Relaxed surfaces of Tb2MgGe2 (P4/mbm)

Miller indices refer to the conventional cell with roughly a = 7.2 Å, c = 4.2 Å. A slab's termination, or an adsorbate's site, needn't be the most stable one. Unless it was free, the lattice is the bulk crystal's, which may come from another functional.

A (100) slab (16 Ge, 8 Mg and 16 Tb atoms), relaxed in PBEsol:
40
Lattice="4.2049 0 0 0 14.4181 0 0 0 29.7981" pbc="T T F"
Mg 2.102 14.185 7.784
Ge 2.102 4.256 8.643
Ge 2.102 11.559 8.634
Tb 0 2.344 8.997
Tb 0 9.663 8.997
Tb 0 5.876 9.896
Tb 0 13.114 10.008
Ge 2.102 8.083 10.29
Ge 2.102 0.908 10.451
Mg 2.102 3.609 11.3
Mg 2.102 10.824 11.305
Ge 2.102 6.335 12.133
Ge 2.102 13.527 12.217
Tb 0 8.466 12.54
Tb 0 1.248 12.598
Tb 0 4.889 13.615
Tb 0 12.098 13.642
Ge 2.102 2.72 14.012
Ge 2.102 9.929 13.994
Mg 2.102 7.216 14.871
Mg 2.102 14.411 14.928
Ge 2.102 4.489 15.786
Ge 2.102 11.698 15.804
Tb 0 2.32 16.183
Tb 0 9.529 16.156
Tb 0 5.961 17.2
Tb 0 13.161 17.258
Ge 2.102 8.1 17.581
Ge 2.102 0.874 17.665
Mg 2.102 3.6 18.498
Mg 2.102 10.803 18.493
Ge 2.102 6.301 19.347
Ge 2.102 13.545 19.508
Tb 0 8.513 19.791
Tb 0 1.333 19.902
Tb 0 4.865 20.801
Tb 0 11.964 20.801
Ge 2.102 2.953 21.155
Ge 2.102 10.068 21.164
Mg 2.102 7.442 22.014

A (100) slab (8 Ge, 4 Mg and 8 Tb atoms), relaxed in PBEsol with the first 7 atoms held:
20
Lattice="4.2049 0 0 0 7.2091 0 0 0 28.9104" pbc="T T F"
Ge 2.102 6.321 12.182
Tb 0 1.278 12.572
Tb 0 4.882 13.621
Ge 2.102 2.717 14.011
Mg 2.102 0 14.899
Ge 2.102 4.492 15.787
Tb 0 2.327 16.177
Mg 2.102 6.921 7.744
Ge 2.102 4.305 8.601
Tb 0 2.364 8.947
Tb 0 5.879 9.968
Ge 2.102 0.902 10.408
Mg 2.102 3.611 11.285
Tb 0 5.963 17.224
Ge 2.102 0.881 17.631
Mg 2.102 3.602 18.484
Ge 2.102 6.327 19.468
Tb 0 1.307 19.855
Tb 0 4.787 20.774
Ge 2.102 2.898 21.123

A (310) slab (20 Ge, 10 Mg and 20 Tb atoms), relaxed in PBEsol:
50
Lattice="4.2049 0 0 0 22.797 0 0 0 25.6557" pbc="T T F"
Ge 2.102 20.42 7.799
Tb 0 13.331 7.917
Tb 0 9.447 8.061
Ge 2.102 1.786 8.227
Mg 2.102 15.942 8.248
Mg 2.102 4.668 8.349
Ge 2.102 7.512 8.296
Tb 0 22.414 8.368
Ge 2.102 11.414 8.72
Tb 0 18.658 8.668
Ge 2.102 13.651 9.961
Tb 0 6.549 10.119
Tb 0 2.785 10.178
Ge 2.102 0.624 10.466
Ge 2.102 17.685 10.484
Mg 2.102 20.587 10.487
Mg 2.102 9.095 10.607
Tb 0 15.485 10.866
Tb 0 11.723 11.05
Ge 2.102 4.594 11.191
Tb 0 22.505 12.313
Ge 2.102 6.815 12.363
Tb 0 18.696 12.449
Mg 2.102 2.28 12.828
Mg 2.102 13.678 12.828
Ge 2.102 16.531 12.781
Ge 2.102 10.826 12.875
Tb 0 8.661 13.207
Tb 0 4.851 13.343
Ge 2.102 20.542 13.293
Ge 2.102 22.762 14.464
Tb 0 15.634 14.606
Tb 0 11.871 14.79
Mg 2.102 18.262 15.048
Ge 2.102 3.935 15.19
Mg 2.102 6.769 15.169
Ge 2.102 9.671 15.172
Tb 0 1.774 15.478
Tb 0 20.807 15.537
Ge 2.102 13.705 15.694
Ge 2.102 15.942 16.936
Tb 0 8.699 16.988
Tb 0 4.943 17.288
Mg 2.102 22.689 17.306
Ge 2.102 2.773 17.428
Mg 2.102 11.414 17.407
Ge 2.102 19.844 17.36
Tb 0 17.91 17.594
Tb 0 14.026 17.739
Ge 2.102 6.937 17.857

A (211) slab (40 Ge, 20 Mg and 40 Tb atoms), relaxed in PBEsol:
100
Lattice="11.0282 0 0 4.8097 15.4898 0 0 0 28.1725" pbc="T T F"
Mg 0.898 1.616 8.072
Ge 4.919 4.559 8.511
Ge 12.789 12.289 8.533
Tb 7.185 6.419 8.643
Ge 12.242 6.49 8.639
Tb 15.088 14.055 8.664
Ge 9.178 14.207 8.665
Tb 4.077 1.715 8.929
Tb 11.874 9.473 8.934
Mg 7.138 3.073 9.134
Mg 3.984 10.76 9.121
Tb 7.254 11.933 9.11
Ge 9.4 1.381 9.153
Tb 10.31 4.283 9.169
Ge 9.91 7.162 9.231
Ge 6.282 9.138 9.195
Ge 6.809 14.856 9.168
Tb 3.875 7.249 9.408
Tb 11.82 14.994 9.44
Mg 2.463 4.368 10.058
Mg 10.394 12.181 10.189
Tb 8.808 9.226 11.003
Tb 0.93 1.464 11.127
Ge 5.953 1.607 11.212
Ge 6.33 7.489 11.191
Ge 13.835 9.349 11.198
Ge 14.29 15.216 11.199
Tb 5.547 4.658 11.45
Tb 13.465 12.392 11.472
Mg 5.629 13.617 11.54
Mg 8.738 5.904 11.553
Tb 11.893 7.062 11.614
Tb 8.782 14.829 11.62
Ge 3.611 2.335 11.826
Ge 11.487 10.068 11.817
Ge 7.994 12.008 11.847
Ge 11.095 4.262 11.878
Tb 8.631 2.509 11.998
Tb 5.49 10.268 11.99
Mg 4.006 7.321 12.799
Mg 11.942 15.058 12.814
Tb 2.527 4.399 13.596
Tb 10.437 12.129 13.625
Ge 7.946 10.363 13.74
Ge 11.087 2.615 13.764
Ge 7.525 4.555 13.766
Ge 4.417 12.295 13.772
Tb 7.154 7.57 14.009
Tb 15.098 15.312 14.019
Mg 2.437 1.044 14.118
Mg 10.292 8.77 14.055
Tb 5.575 2.245 14.164
Tb 13.468 9.992 14.154
Ge 5.203 5.259 14.406
Ge 12.67 7.199 14.409
Ge 13.121 13.009 14.401
Ge 9.593 14.941 14.432
Tb 7.102 13.175 14.548
Tb 10.201 5.415 14.576
Mg 8.723 2.493 15.374
Mg 5.596 10.246 15.359
Tb 4.098 7.305 16.175
Tb 12.048 15.036 16.183
Ge 12.661 5.553 16.295
Ge 9.117 7.479 16.346
Ge 9.545 13.296 16.326
Ge 6.051 15.236 16.355
Tb 11.864 2.752 16.559
Mg 3.991 3.91 16.62
Tb 8.756 10.475 16.552
Mg 11.909 11.687 16.632
Tb 7.182 5.156 16.723
Tb 4.074 12.912 16.7
Ge 9.922 0.465 16.974
Ge 6.398 2.325 16.982
Ge 6.776 8.207 16.96
Tb 11.799 8.35 17.046
Ge 3.248 10.088 16.974
Tb 3.921 0.588 17.17
Mg 7.145 13.123 17.984
Mg 10.265 5.447 18.115
Tb 5.718 10.31 18.732
Tb 8.853 2.565 18.764
Ge 2.819 2.652 18.942
Ge 6.447 0.676 18.977
Tb 2.418 5.531 19.004
Mg 5.591 6.742 19.039
Ge 3.329 8.434 19.019
Ge 10.729 10.448 19.004
Tb 10.284 13.371 19.062
Mg 13.554 14.544 19.052
Tb 0.854 0.342 19.238
Tb 8.652 8.099 19.243
Ge 11.514 3.324 19.534
Tb 5.543 3.395 19.529
Ge 8.361 11.097 19.507
Tb 13.479 11.249 19.509
Ge 4.749 13.015 19.639
Ge 7.81 5.255 19.661
Mg 11.831 8.198 20.1

A (201) slab (16 Ge, 8 Mg and 16 Tb atoms), relaxed in PBEsol:
40
Lattice="7.2091 0 0 0 11.0767 0 0 0 24.9378" pbc="T T F"
Ge 6.239 3.078 7.696
Ge 4.574 8.616 7.696
Tb 5.894 0.078 8.018
Tb 4.92 5.616 8.018
Mg 3.638 2.531 8.512
Mg 7.175 8.069 8.512
Tb 1.193 4.845 8.807
Tb 2.411 10.384 8.807
Ge 0.918 1.832 8.881
Ge 2.687 7.371 8.881
Ge 4.498 0.695 10.427
Ge 6.316 6.233 10.427
Tb 5.959 3.213 10.752
Tb 4.855 8.751 10.752
Mg 0.034 0.111 11.081
Mg 3.571 5.649 11.081
Tb 2.307 2.516 11.493
Tb 1.298 8.054 11.493
Ge 0.875 5.045 11.779
Ge 2.729 10.584 11.779
Ge 4.48 3.879 13.159
Ge 6.334 9.417 13.159
Tb 4.902 0.87 13.444
Tb 5.911 6.409 13.444
Mg 7.175 3.275 13.857
Mg 3.638 8.813 13.857
Tb 1.25 0.173 14.186
Tb 2.354 5.712 14.186
Ge 2.711 2.691 14.511
Ge 0.893 8.229 14.511
Ge 6.292 1.554 16.056
Tb 4.798 4.079 16.131
Ge 4.522 7.092 16.056
Tb 6.016 9.617 16.131
Mg 3.571 0.855 16.426
Mg 0.034 6.394 16.426
Tb 1.315 3.308 16.92
Tb 2.289 8.846 16.92
Ge 0.97 0.308 17.242
Ge 2.635 5.847 17.242

A (110) slab (12 Ge, 6 Mg and 12 Tb atoms), relaxed in PBEsol:
30
Lattice="4.2049 0 0 0 10.1951 0 0 0 30.6727" pbc="T T F"
Mg 2.102 10.087 7.778
Tb 0 2.463 8.495
Ge 2.102 7.614 8.988
Ge 2.102 3.814 10.071
Tb 0 5.885 10.163
Tb 0 9.43 10.212
Ge 2.102 1.309 10.27
Ge 2.102 7.675 11.509
Tb 0 2.574 12.042
Mg 2.102 5.13 12.741
Mg 2.102 0.005 12.796
Tb 0 7.66 13.536
Ge 2.102 2.574 14.07
Tb 0 0.769 15.336
Tb 0 4.381 15.336
Ge 2.102 6.408 15.336
Ge 2.102 8.93 15.336
Ge 2.102 2.574 16.603
Tb 0 7.66 17.137
Mg 2.102 0.005 17.877
Mg 2.102 5.13 17.931
Tb 0 2.574 18.631
Ge 2.102 7.675 19.164
Ge 2.102 1.309 20.402
Tb 0 5.885 20.51
Tb 0 9.43 20.46
Ge 2.102 3.814 20.601
Ge 2.102 7.614 21.685
Tb 0 2.463 22.178
Mg 2.102 10.087 22.894

A (301) slab (40 Ge, 20 Mg and 40 Tb atoms), relaxed in PBEsol:
100
Lattice="14.4181 0 0 0 14.5292 0 0 0 25.8118" pbc="T T F"
Mg 0.312 2.271 7.957
Ge 13.461 11.43 7.998
Ge 6.241 11.451 7.984
Tb 4.852 13.927 7.974
Tb 12.098 13.936 7.961
Ge 2.817 1.292 8.442
Ge 10.088 1.275 8.484
Tb 5.903 8.537 8.816
Tb 13.129 8.518 8.844
Mg 3.63 10.99 8.842
Tb 1.208 13.425 8.76
Tb 8.421 13.454 8.759
Mg 10.853 10.994 8.856
Ge 4.568 5.992 8.958
Ge 11.758 6.025 8.981
Ge 0.923 10.429 9.374
Ge 8.132 10.447 9.36
Mg 14.385 5.342 9.733
Tb 2.404 7.916 9.743
Tb 4.761 3.039 9.772
Tb 11.998 3.042 9.78
Tb 9.616 7.942 9.751
Mg 7.165 5.615 9.888
Ge 6.296 0.542 10.063
Ge 13.514 0.509 10.112
Ge 9.904 5.037 10.397
Ge 2.737 5.033 10.46
Tb 8.524 2.468 10.717
Tb 1.304 2.482 10.829
Mg 3.573 0.079 10.87
Mg 10.792 0.082 10.873
Tb 5.961 12.126 10.936
Tb 13.181 12.122 10.955
Ge 4.49 9.589 11.065
Ge 11.717 9.586 11.085
Ge 8.062 14.131 11.64
Ge 0.869 14.114 11.659
Mg 7.242 9.138 11.824
Mg 0.049 9.152 11.846
Tb 2.319 11.586 11.793
Tb 9.524 11.584 11.79
Tb 4.873 6.687 11.937
Tb 12.112 6.667 11.913
Ge 6.328 4.112 12.074
Ge 13.523 4.115 12.144
Ge 2.73 8.678 12.62
Ge 9.955 8.671 12.632
Tb 1.287 6.126 12.786
Tb 8.51 6.133 12.813
Mg 3.605 3.688 12.906
Mg 10.814 3.688 12.906
Tb 5.922 1.249 13.026
Tb 13.118 1.242 12.998
Ge 4.479 13.227 13.192
Ge 11.672 13.233 13.18
Ge 0.881 3.263 13.737
Ge 8.104 3.261 13.668
Tb 2.337 0.689 13.875
Tb 9.515 0.709 13.899
Tb 4.89 10.319 14.019
Tb 12.103 10.32 14.022
Mg 7.16 12.753 13.965
Mg 14.385 12.767 13.987
Ge 6.34 7.791 14.153
Ge 13.565 7.773 14.172
Ge 2.719 12.315 14.746
Ge 9.91 12.319 14.726
Mg 3.636 7.296 14.942
Mg 10.835 7.294 14.939
Tb 1.249 9.778 14.875
Tb 8.446 9.782 14.857
Tb 5.905 4.894 14.983
Tb 13.103 4.907 15.094
Ge 4.472 2.342 15.352
Ge 11.723 2.338 15.415
Ge 0.913 6.833 15.748
Ge 8.113 6.866 15.7
Mg 0.045 1.76 15.924
Tb 2.448 4.336 16.039
Tb 9.629 4.333 16.031
Mg 7.242 2.033 16.078
Tb 4.805 13.988 16.069
Tb 12.011 13.963 16.061
Ge 6.286 11.475 16.438
Ge 13.495 11.457 16.452
Ge 9.869 1.35 16.831
Ge 2.642 1.383 16.854
Mg 3.579 10.915 16.969
Mg 10.774 10.91 16.956
Tb 1.306 13.367 16.996
Tb 8.498 13.386 16.967
Tb 6.001 8.479 17.051
Tb 13.206 8.45 17.053
Ge 11.539 6.1 17.327
Ge 4.392 6.083 17.37
Tb 2.357 7.977 17.838
Ge 0.968 10.453 17.828
Ge 8.166 10.474 17.814
Mg 6.897 5.104 17.855
Tb 9.529 7.969 17.851

A (221) slab (20 Ge, 10 Mg and 20 Tb atoms), relaxed in PBEsol:
50
Lattice="10.1951 0 0 5.0976 9.834 0 0 0 26.3107" pbc="T T F"
Ge 12.585 9.636 7.698
Tb 6.065 2.303 7.899
Tb 12.726 6.811 8.409
Ge 3.877 4.083 8.717
Ge 11.539 4.127 8.8
Mg 10.232 9.058 8.902
Mg 4.916 9.225 8.897
Tb 2.599 1.476 9.332
Ge 7.632 8.306 9.697
Ge 7.628 3.539 9.802
Tb 9.473 5.823 9.881
Tb 5.841 5.88 9.923
Tb 7.608 0.626 10.546
Mg 10.159 2.73 10.829
Mg 5.12 2.842 11.022
Ge 11.459 7.651 10.995
Ge 13.993 7.653 10.971
Tb 12.734 4.943 11.48
Ge 7.658 7.053 11.986
Tb 5.845 9.474 12.013
Ge 2.536 2.09 12.092
Tb 9.437 9.487 12.07
Tb 7.673 4.166 12.698
Ge 8.911 1.421 13.129
Ge 6.382 1.439 13.182
Mg 5.098 6.347 13.155
Mg 10.195 6.347 13.155
Tb 12.717 8.528 13.613
Ge 2.562 0.771 14.218
Tb 10.953 3.207 14.241
Tb 4.35 3.22 14.298
Ge 12.732 5.641 14.324
Tb 7.656 7.752 14.83
Mg 10.172 0.018 15.289
Ge 6.397 5.041 15.34
Ge 8.932 5.043 15.315
Mg 5.134 0.13 15.482
Tb 7.685 2.235 15.765
Tb 4.354 6.815 16.387
Tb 10.917 6.871 16.43
Ge 12.762 9.156 16.509
Ge 2.563 4.388 16.614
Tb 2.499 1.385 16.979
Mg 5.279 3.47 17.413
Mg 10.158 3.636 17.409
Ge 8.851 8.567 17.511
Ge 6.319 8.611 17.594
Tb 7.665 5.884 17.902
Tb 9.228 0.557 18.412
Ge 7.806 3.058 18.613

A (210) slab (32 Ge, 16 Mg and 32 Tb atoms), relaxed in PBEsol:
80
Lattice="4.2049 0 0 0 32.2399 0 0 0 28.276" pbc="T T F"
Mg 2.102 30.562 7.721
Ge 2.102 11.622 8.138
Ge 2.102 27.799 8.093
Ge 2.102 23.687 8.242
Ge 2.102 7.501 8.273
Tb 0 25.727 8.534
Tb 0 9.532 8.578
Tb 0 0.579 9.261
Mg 2.102 3.247 9.318
Tb 0 16.8 9.266
Mg 2.102 19.407 9.299
Tb 0 5.937 9.428
Tb 0 22.099 9.371
Tb 0 12.983 9.753
Tb 0 29.125 9.814
Ge 2.102 15.003 10.291
Ge 2.102 10.866 10.492
Ge 2.102 27.036 10.487
Ge 2.102 31.087 10.544
Mg 2.102 8.092 10.937
Mg 2.102 24.245 10.896
Ge 2.102 1.217 11.316
Ge 2.102 17.35 11.277
Ge 2.102 21.403 11.295
Ge 2.102 5.265 11.354
Tb 0 19.277 11.95
Tb 0 3.147 11.985
Tb 0 10.26 12.435
Mg 2.102 12.913 12.444
Tb 0 26.39 12.426
Mg 2.102 29.02 12.518
Tb 0 15.556 12.563
Tb 0 31.663 12.654
Tb 0 22.665 13.105
Tb 0 6.527 13.158
Ge 2.102 20.563 13.701
Ge 2.102 24.602 13.723
Ge 2.102 4.425 13.773
Ge 2.102 8.469 13.754
Mg 2.102 17.73 14.113
Mg 2.102 1.614 14.163
Ge 2.102 10.875 14.522
Ge 2.102 14.919 14.503
Ge 2.102 26.982 14.553
Ge 2.102 31.021 14.575
Tb 0 12.817 15.118
Tb 0 28.919 15.171
Tb 0 19.921 15.622
Tb 0 3.788 15.713
Mg 2.102 6.431 15.832
Tb 0 9.084 15.841
Mg 2.102 22.564 15.757
Tb 0 25.194 15.85
Tb 0 0.067 16.326
Tb 0 16.197 16.291
Ge 2.102 14.079 16.922
Ge 2.102 1.994 16.999
Ge 2.102 18.127 16.96
Ge 2.102 30.181 16.981
Mg 2.102 11.252 17.339
Mg 2.102 27.338 17.38
Ge 2.102 20.496 17.732
Ge 2.102 8.478 17.784
Ge 2.102 24.548 17.789
Ge 2.102 4.341 17.985
Tb 0 6.361 18.523
Tb 0 22.459 18.462
Tb 0 13.407 18.848
Tb 0 29.485 18.905
Tb 0 2.544 19.01
Mg 2.102 16.097 18.958
Tb 0 18.765 19.015
Mg 2.102 32.177 18.977
Tb 0 9.812 19.698
Tb 0 25.857 19.742
Ge 2.102 11.843 20.003
Ge 2.102 27.897 20.034
Ge 2.102 7.721 20.138
Ge 2.102 23.784 20.183
Mg 2.102 21.022 20.555
